Relaxed structures: amorphous Si94Ca6 oxynitride with 50% N

A learned potential made each cell by melting and quenching, and DFT then relaxed it at 0 K.

A cell of the glass, with its volume free (Ca3N30O30Si36), relaxed in r2SCAN+rVV10:
99
Lattice="10.8064 0 0 0 10.8064 0 0 0 10.8064" pbc="T T T"
Si 9.429 6.799 0.028
Si 9.481 9.686 0.047
N 10.183 0.417 0.089
Si 3.489 9.727 0.167
N 1.765 9.85 0.341
Si 4.842 2.031 0.453
N 10.249 8.268 0.525
O 7.878 9.903 0.463
N 4.498 0.286 0.635
Si 0.972 0.532 0.629
O 6.477 1.959 0.733
N 9.054 2.974 0.739
N 2.049 6.977 0.784
O 6.744 4.531 1.021
Si 1.055 8.403 1.071
Si 10.375 4.268 1.156
N 9.578 5.714 1.197
O 4.622 6.113 1.268
Si 7.454 3.09 1.385
N 4.235 3.314 1.402
N 4.018 8.743 1.533
Si 5.231 4.653 1.607
Si 3.505 7.146 1.773
Si 4.768 10.166 2.114
O 0.809 0.872 2.184
N 0.57 3.712 2.419
O 0.965 8.823 2.65
O 6.212 9.884 2.795
O 3.671 0.084 3.04
O 7.224 2.904 3.034
Si 0.601 2.213 3.066
Ca 2.841 4.064 3.169
O 5.387 4.757 3.296
O 3.118 6.56 3.349
O 7.061 7.448 3.799
Si 5.949 3.351 3.948
Si 7.081 9.114 3.916
O 4.627 2.392 3.951
Si 3.59 1.164 4.219
N 1.99 1.845 4.236
Si 0.603 8.845 4.208
O 10.33 1.843 4.277
O 8.527 9.796 4.282
O 10.191 7.835 4.508
O 4.362 8.365 4.595
Si 3.16 7.31 4.849
O 1.832 8.176 4.976
O 0.478 10.288 5.01
Si 0.693 1.1 5.115
Si 7.07 6.516 5.133
N 4.193 0.202 5.466
O 6.272 3.677 5.471
N 6.544 9.387 5.527
Si 4.885 9.483 5.663
N 8.462 6.028 5.817
O 5.653 6.255 5.824
Si 9.652 7.227 5.911
Si 8.132 9.932 5.952
N 3.075 6.503 6.424
O 3.443 2.376 6.465
O 0.815 1.487 6.712
O 0.155 6.6 6.731
N 8.503 0.492 6.78
N 8.927 8.537 6.798
Si 4.372 1.037 6.938
Si 6.141 3.35 7.086
Si 4.623 5.971 7.107
N 4.436 9.165 7.219
N 5.877 1.622 7.34
Si 1.6 7.157 7.404
Si 2.229 1.924 7.457
Ca 10.599 10.328 7.645
Si 7.622 1.585 7.725
N 7.717 3.295 7.684
N 4.815 4.36 7.699
N 1.586 8.815 7.683
Ca 9.283 4.837 7.91
N 3.028 0.512 8.003
Si 2.997 9.594 8.087
O 5.187 6.871 8.344
N 2.136 3.239 8.507
Si 8.405 8.227 8.467
Si 5.185 8.481 8.581
N 6.782 9.006 8.824
O 1.52 6.4 8.859
Si 3.776 3.807 8.99
O 10.361 2.497 9.242
N 9.165 9.544 9.202
N 8.784 6.782 9.282
N 7.902 1.129 9.407
N 3.851 9.013 9.522
O 4.519 2.554 9.713
Si 7.608 10.267 9.656
Si 1.042 3.026 9.79
O 3.361 5.05 9.965
Si 9.253 1.776 10.304
Si 1.914 5.757 10.3
N 0.762 4.476 10.608
O 1.654 1.8 10.687

A cell of the glass, with its volume free (Ca3N30O30Si36), relaxed in r2SCAN+rVV10:
99
Lattice="10.6388 0 0 0 10.6388 0 0 0 10.6388" pbc="T T T"
O 5.091 0.082 0.148
Ca 7.615 3.489 0.475
N 8.139 7.586 0.708
O 2.249 6.472 0.777
O 0.207 7.906 0.788
O 5.59 2.827 0.941
Si 9.409 8.604 1.014
Si 1.789 8.004 1.093
O 3.267 4.113 1.175
Si 4.301 0.32 1.521
Si 1.308 1.611 1.532
N 3.118 1.568 1.459
Si 4.213 2.903 1.727
Si 2.898 5.495 1.842
N 0.587 0.171 2
O 3.673 9.551 1.958
O 4.319 6.136 2.349
O 0.801 2.76 2.645
O 9.216 8.867 2.609
O 5.439 0.537 2.712
Ca 7.63 7.02 2.9
N 2.022 8.085 2.875
N 8.709 3.285 3.05
O 6.492 4.914 3.036
O 1.898 5.375 3.095
O 4.501 3.047 3.347
Si 3.06 9.363 3.457
Si 5.136 5.632 3.636
Si 0.539 0.097 3.679
Si 10.2 2.852 3.735
Si 1.399 6.766 3.781
Si 7.568 4.043 3.985
N 10.357 6.708 3.963
N 2.253 0.098 4.099
Si 9.708 8.309 4.086
Si 5.536 0.121 4.276
O 5.753 7.009 4.276
N 10.064 1.24 4.504
N 4.509 9.306 4.509
O 0.14 9.391 4.569
O 8.309 5.312 4.742
N 7.155 0.06 4.863
N 4.257 4.883 4.869
N 8.345 8.065 4.938
Si 4.8 3.177 4.993
O 4.521 1.257 5.092
N 0.05 3.985 5.113
N 6.54 3.348 5.215
Si 9.862 5.528 5.169
O 2.214 2.528 5.348
Si 2.828 0.971 5.423
N 1.97 6.752 5.363
Si 5.137 8.009 5.436
Si 8.676 0.839 5.491
Si 7.646 9.255 5.791
Si 3.327 5.829 5.861
Si 1.27 3.492 6.274
O 4.261 7.044 6.423
N 6.27 8.589 6.516
O 4.31 3.079 6.611
N 8.287 1.936 6.749
N 2.39 0.251 6.849
Si 7.294 3.297 6.784
N 10.229 6.036 6.831
N 8.725 10.154 6.844
Si 1.223 6.59 6.923
N 2.276 5.001 7.072
O 7.935 4.722 7.208
Si 1.315 0.984 7.763
N 0.893 2.626 7.771
Si 7.931 0.692 7.94
Si 4.769 2.845 8.126
O 6.388 2.872 8.106
Si 9.17 5.304 8.118
N 1.604 7.688 8.101
Si 5.899 8.971 8.1
Ca 10.088 8.59 8.313
N 6.422 10.62 8.393
N 4.27 9.259 8.59
O 0.436 0.076 8.788
O 4.14 1.508 8.776
Si 2.818 5.034 8.79
O 8.716 6.725 8.833
N 4.268 4.16 9.022
Si 3.002 8.121 9.027
O 6.55 7.965 9.145
Si 4.885 0.139 9.203
N 3.72 6.507 9.216
O 8.746 1.205 9.292
N 9.583 4.176 9.271
Si 0.372 3.354 9.389
O 1.603 4.425 9.631
Si 5.076 5.528 9.584
Si 7.503 6.946 9.976
Si 10.109 0.666 10.056
N 6.577 5.534 10.188
O 2.448 8.782 10.448
N 0.42 2.017 10.592
O 9.5 9.888 10.605

A cell of the glass, with its volume free (Ca2N30O29Si36), relaxed in r2SCAN+rVV10:
97
Lattice="10.4668 0 0 0 10.4668 0 0 0 10.4668" pbc="T T T"
Si 5.547 5.306 0.032
Si 2.803 4.156 0.052
N 1.86 10.392 0.82
N 4.329 4.21 0.88
O 1.618 4.854 0.913
O 8.241 10.224 0.859
N 6.866 5.077 1.04
Ca 8.079 3.177 1.074
Si 5.193 0.692 1.248
Si 2.194 1.594 1.24
O 3.277 8.104 1.235
Si 4.894 7.974 1.25
O 7.746 7.709 1.502
N 5.654 9.525 1.557
N 3.79 1.544 1.837
O 6.109 2.035 1.832
Si 7.346 9.248 1.835
Si 2.419 9.22 1.996
Si 4.714 3.006 2.126
Si 6.952 6.371 2.071
Si 0.978 4.301 2.286
N 1.233 2.541 2.422
O 5.463 7.005 2.44
O 9.811 4.585 2.466
O 0.995 8.65 2.556
O 1.622 5.344 3.349
O 3.402 9.571 3.327
O 7.671 5.918 3.438
N 7.609 9.604 3.449
O 9.624 1.155 3.572
O 4.586 3.404 3.716
Si 9.047 5.222 3.818
Si 0.702 1.763 3.891
Si 0.959 9.039 4.128
N 1.511 0.256 4.309
Si 8.867 10.394 4.284
O 8.724 3.872 4.656
Si 1.211 6.184 4.679
N 9.977 6.363 4.705
O 1.737 7.741 4.802
Si 3.154 10.442 4.757
N 9.965 9.197 4.914
Si 6.994 9.15 5.019
Si 4.772 2.769 5.243
O 4.89 6.186 5.182
N 0.785 2.646 5.254
N 4.264 1.111 5.39
O 6.379 2.52 5.446
O 7.81 7.802 5.481
N 7.827 0.082 5.65
Si 9.414 7.709 5.67
N 5.466 8.972 5.659
N 1.927 5.228 5.884
Si 3.591 5.565 6.071
Si 7.182 1.436 6.337
Si 8.593 3.891 6.275
Si 5.212 7.359 6.318
Si 0.999 3.829 6.385
N 4.214 3.97 6.448
N 2.99 9.74 6.396
Ca 0.82 0.614 6.649
O 7.294 4.83 6.559
Si 4.704 10.198 6.727
N 8.427 2.347 7.016
N 9.997 4.511 6.983
N 3.642 6.999 7.042
O 9.986 7.779 7.185
O 6.051 0.792 7.466
N 6.341 7.089 7.604
O 1.553 2.883 7.667
Si 3.108 8.488 7.671
Si 6.919 5.529 7.968
Si 4.349 3.962 8.16
N 4.629 9.174 8.22
O 4.457 2.398 8.537
Si 8.575 2.139 8.725
Si 9.827 4.915 8.666
Si 0.27 7.612 8.711
N 1.774 8.598 8.718
O 8.857 0.523 8.826
N 5.662 4.785 8.849
O 0.943 0.76 8.944
O 8.256 5.364 8.877
Si 5.858 8.113 8.909
Si 5.796 1.634 9.012
O 3.09 4.649 8.996
Si 0.996 2.411 9.129
N 0.39 6.058 9.195
O 7.232 8.943 9.289
N 9.889 3.135 9.367
N 7.151 2.411 9.521
N 10.073 8.89 9.772
Si 8.577 9.697 9.786
Si 1.1 9.794 9.786
O 5.211 0.631 10.107
N 2.153 2.577 10.327
N 5.311 7.13 10.264
